Relaxed structures: C2/c SnNb2O6(100) on R-3c LaAlO3(0001)

2 cells of SnNb2O6(100) on 2 of LaAlO3(0001), with [001] along [2-1-10]; the film is strained by −3.6% and −5.0% in the plane and +4.0% along its normal. The learned potential PET-MAD placed the film on the substrate, for up to three pairs of terminations. DFT then relaxed up to 6 Å on each side of the interface, with the rest of the substrate held and the rest of the film rigid, and the same atoms of each slab alone.

The interface (18 Al, 18 La, 24 Nb, 126 O and 12 Sn atoms), relaxed in r2SCAN+rVV10:
198
Lattice="-2.6748 4.6329 0 -8.0244 -4.6329 0 0 0 60.48" pbc="T T F"
O -5.95 2.6 6.786
La -5.327 -2.929 7.047
O -6.594 -0.942 7.211
O -9.304 -0.268 7.35
Al -8.057 -1.295 8.227
Al -5.385 3.041 8.325
O -2.523 -0.035 9.123
O -6.782 -2.535 9.185
O -9.333 -2.216 9.21
O -4.148 -2.184 9.247
La -10.658 -0.005 9.204
O -4.114 2.171 9.18
La -5.385 -0.006 9.291
O -7.773 -0.012 9.459
Al -2.652 1.532 10.178
Al -5.378 -3.07 10.37
La -8.071 -1.582 11.42
O -5.556 -1.486 11.373
O -3.944 0.643 11.362
O -9.307 0.681 11.448
O -1.303 0.866 11.403
O -2.798 3.088 11.363
La -2.634 -1.514 11.462
O -6.605 1.007 11.476
Al -5.362 0.017 12.493
Al 0 0.002 12.484
O -7.874 -3.089 13.582
La -5.35 -3.089 13.582
O -9.437 -0.902 13.582
O -4.087 -0.902 13.582
O -6.762 -0.642 13.582
O -1.413 -0.642 13.582
O -5.199 1.544 13.582
La -2.675 1.544 13.582
Al -8.024 -1.544 14.671
Al -2.675 -1.544 14.671
O -6.612 -2.186 15.76
O -8.175 0 15.76
La -5.35 0 15.76
O -2.825 0 15.76
La 0 0 15.76
O -6.612 2.186 15.76
O -1.262 2.186 15.76
O -3.937 2.447 15.76
Al -5.35 -3.089 16.849
Al -2.675 1.544 16.849
O -6.762 -3.73 17.938
La -8.024 -1.544 17.938
O -5.199 -1.544 17.938
La -2.675 -1.544 17.938
O -6.762 0.642 17.938
O -1.413 0.642 17.938
O -4.087 0.902 17.938
O -2.524 3.089 17.938
Al -5.35 0 19.027
Al 0 0 19.027
O -8.175 -3.089 20.115
La -5.35 -3.089 20.115
O -6.612 -0.902 20.115
O -9.287 -0.642 20.115
O -3.937 -0.642 20.115
O -5.5 1.544 20.115
La -2.675 1.544 20.115
O -3.937 3.73 20.115
Al -8.03 -1.541 21.221
Al -5.337 3.077 21.211
La -5.397 -0.021 22.24
O -4.1 2.074 22.239
La -7.972 -4.594 22.276
O -6.734 -2.373 22.329
O -4.109 -2.16 22.33
O -7.921 0.024 22.301
O -2.45 -0.048 22.344
O -1.389 2.403 22.275
Al -2.646 1.53 23.379
Al -5.393 -3.065 23.507
O -2.91 3.131 24.235
O -9.39 0.657 24.448
O -6.612 0.885 24.442
La -5.327 3.082 24.397
La -8.071 -1.511 24.529
O -3.872 0.604 24.475
O -1.23 1.029 24.592
O -5.516 -1.506 24.662
Al -5.332 0.108 25.362
Al -2.719 4.444 25.448
O -9.491 -1.117 26.443
O -1.532 -0.766 26.416
O -5.048 1.019 26.796
La -2.647 1.557 26.938
Sn -5.787 2.77 27.807
Sn -7.027 -3.661 28.009
O -7.98 0.159 28.802
O -2.256 0.279 28.935
O -3.987 2.394 28.868
O -6.288 -1.973 29.013
O -10.302 -0.099 29.806
O -8.791 -2.37 29.942
O -6.303 2.036 29.953
O -4.622 -0.114 30.115
Nb -8.367 -0.644 30.423
Nb -5.29 -1.908 30.54
Nb -1.319 0.413 30.483
Nb -4.409 1.642 30.542
O -1.938 -1.111 31.466
O -6.779 -0.807 31.475
O -8.63 1.169 31.463
O -2.741 1.522 31.481
O -9.307 -1.049 32.427
O -8.493 -3.677 32.471
O -4.494 -1.394 32.514
O -5.276 1.264 32.469
Nb -6.811 -3.852 33.411
Nb -2.792 -1.522 33.433
Nb -5.976 -0.279 33.435
Nb -1.946 2.058 33.418
O -7.578 0.532 33.843
O -3.566 2.848 33.843
O -6.7 -2.05 33.85
O -2.688 0.266 33.85
O -9.186 -2.567 35.136
O -5.174 -0.25 35.136
O -9.902 0.112 35.138
O -5.89 2.429 35.138
Sn -4.949 -2.168 36.406
Sn -8.343 -1.061 36.407
Sn -0.936 0.148 36.406
Sn -4.33 1.256 36.407
O -8.133 -2.973 37.678
O -10.076 -1.012 37.671
O -4.121 -0.656 37.678
O -6.064 1.304 37.671
O -6.608 -1.165 38.953
O -8.392 0.892 38.953
O -2.596 1.151 38.953
O -4.38 3.209 38.953
Nb -7.333 -2.942 39.388
Nb -3.321 -0.626 39.388
Nb -6.495 0.631 39.38
Nb -2.483 2.948 39.38
O -8.053 -4.473 40.313
O -4.041 -2.157 40.313
O -8.818 -1.827 40.315
O -4.805 0.49 40.315
O -6.556 -2.42 41.368
O -2.544 -0.104 41.368
O -7.329 0.223 41.367
O -3.317 2.54 41.367
Nb -4.867 -2.57 42.307
Nb -8.041 -1.312 42.3
Nb -0.855 -0.254 42.307
Nb -4.029 1.004 42.3
O -8.778 -3.083 42.728
O -4.766 -0.767 42.728
O -9.656 -0.501 42.721
O -5.644 1.815 42.721
O -7.252 -1.283 44.014
O -3.24 1.033 44.014
O -7.968 1.396 44.016
O -3.956 3.712 44.016
Sn -7.027 -3.201 45.284
Sn -3.015 -0.885 45.284
Sn -6.409 0.223 45.285
Sn -2.397 2.539 45.285
O -8.142 0.271 46.549
O -4.13 2.588 46.549
O -6.2 -1.689 46.555
O -2.187 0.627 46.555
O -8.687 -2.199 47.83
O -10.47 -0.141 47.831
O -4.674 0.118 47.83
O -6.458 2.176 47.831
Nb -5.399 -1.659 48.265
Nb -8.573 -0.402 48.258
Nb -1.387 0.658 48.265
Nb -4.561 1.915 48.258
O -6.042 -3.207 49.236
O -2.03 -0.891 49.236
O -6.888 -0.589 49.204
O -2.876 1.728 49.204
O -8.592 -3.421 50.219
O -4.58 -1.105 50.219
O -9.466 -0.801 50.222
O -5.454 1.516 50.222
Nb -6.964 -3.612 51.245
Nb -2.952 -1.296 51.245
Nb -6.024 -0.054 51.175
Nb -2.012 2.262 51.175
O -6.605 -1.869 51.692
O -2.592 0.448 51.692
O -7.748 0.48 51.817
O -3.736 2.796 51.817
O -9.12 -2.141 52.734
O -5.107 0.176 52.734
O -10.085 0.34 52.888
O -6.073 2.657 52.888
Sn -8.331 -0.488 53.701
Sn -4.319 1.828 53.701

The strained slab of C2/c SnNb2O6(100) alone (24 Nb, 72 O and 12 Sn atoms), relaxed in r2SCAN+rVV10:
108
Lattice="-2.6748 4.6329 0 -8.0244 -4.6329 0 0 0 40.32" pbc="T T F"
Sn -7.068 -3.693 7.338
Sn -3.056 -1.376 7.339
O -7.979 0.104 8.133
O -3.967 2.421 8.133
O -6.28 -2.038 8.293
O -2.268 0.279 8.293
O -10.313 -0.093 9.193
O -6.301 2.223 9.193
O -8.75 -2.364 9.31
O -4.738 -0.048 9.309
Nb -5.336 -1.85 9.848
Nb -8.411 -0.613 9.763
Nb -1.324 0.466 9.848
Nb -4.399 1.703 9.764
O -5.943 -3.413 10.781
O -1.931 -1.096 10.781
O -6.787 -0.773 10.79
O -2.775 1.543 10.79
O -8.507 -3.652 11.806
O -4.495 -1.336 11.806
O -9.319 -1.018 11.767
O -5.307 1.299 11.767
Nb -6.81 -3.818 12.742
Nb -2.798 -1.501 12.742
Nb -5.973 -0.236 12.745
Nb -1.961 2.081 12.745
O -6.71 -2.02 13.169
O -2.697 0.297 13.169
O -7.588 0.563 13.162
O -3.576 2.879 13.162
O -9.196 -2.536 14.455
O -5.184 -0.219 14.455
O -9.912 0.143 14.457
O -5.899 2.46 14.457
Sn -4.958 -2.137 15.725
Sn -8.352 -1.03 15.726
Sn -0.946 0.179 15.725
Sn -4.34 1.286 15.726
O -8.143 -2.942 16.997
O -10.085 -0.981 16.99
O -4.131 -0.626 16.997
O -6.073 1.335 16.99
O -6.618 -1.135 18.272
O -8.402 0.923 18.272
O -2.606 1.182 18.272
O -4.39 3.239 18.272
Nb -7.343 -2.911 18.706
Nb -3.33 -0.595 18.706
Nb -6.504 0.662 18.699
Nb -2.492 2.978 18.699
O -8.063 -4.442 19.632
O -4.051 -2.126 19.632
O -8.827 -1.796 19.634
O -4.815 0.52 19.634
O -6.566 -2.39 20.687
O -2.554 -0.073 20.687
O -7.339 0.254 20.686
O -3.327 2.57 20.686
Nb -4.876 -2.54 21.626
Nb -8.051 -1.281 21.619
Nb -0.864 -0.223 21.626
Nb -4.039 1.035 21.619
O -8.788 -3.053 22.047
O -4.776 -0.736 22.047
O -9.666 -0.47 22.04
O -5.654 1.846 22.04
O -7.262 -1.252 23.333
O -3.25 1.064 23.333
O -7.978 1.426 23.335
O -3.966 3.743 23.335
Sn -7.037 -3.17 24.603
Sn -3.025 -0.854 24.603
Sn -6.419 0.253 24.604
Sn -2.406 2.57 24.604
O -6.209 -1.659 25.874
O -8.152 0.302 25.868
O -2.197 0.658 25.874
O -4.139 2.618 25.868
O -8.696 -2.168 27.149
O -10.48 -0.11 27.15
O -4.684 0.149 27.149
O -6.468 2.206 27.15
Nb -5.409 -1.628 27.584
Nb -8.583 -0.371 27.577
Nb -1.397 0.688 27.584
Nb -4.571 1.945 27.577
O -6.898 -0.558 28.523
O -2.885 1.758 28.523
O -6.052 -3.176 28.555
O -2.04 -0.86 28.555
O -8.601 -3.39 29.538
O -4.589 -1.074 29.538
O -9.476 -0.77 29.541
O -5.464 1.546 29.541
Nb -6.034 -0.024 30.494
Nb -2.022 2.293 30.494
Nb -6.974 -3.581 30.564
Nb -2.962 -1.265 30.564
O -6.614 -1.838 31.011
O -2.602 0.478 31.011
O -7.757 0.51 31.136
O -3.745 2.827 31.136
O -9.129 -2.11 32.053
O -5.117 0.206 32.053
O -7.42 -4.262 32.207
O -3.408 -1.946 32.207
Sn -8.341 -0.458 33.02
Sn -4.328 1.859 33.02
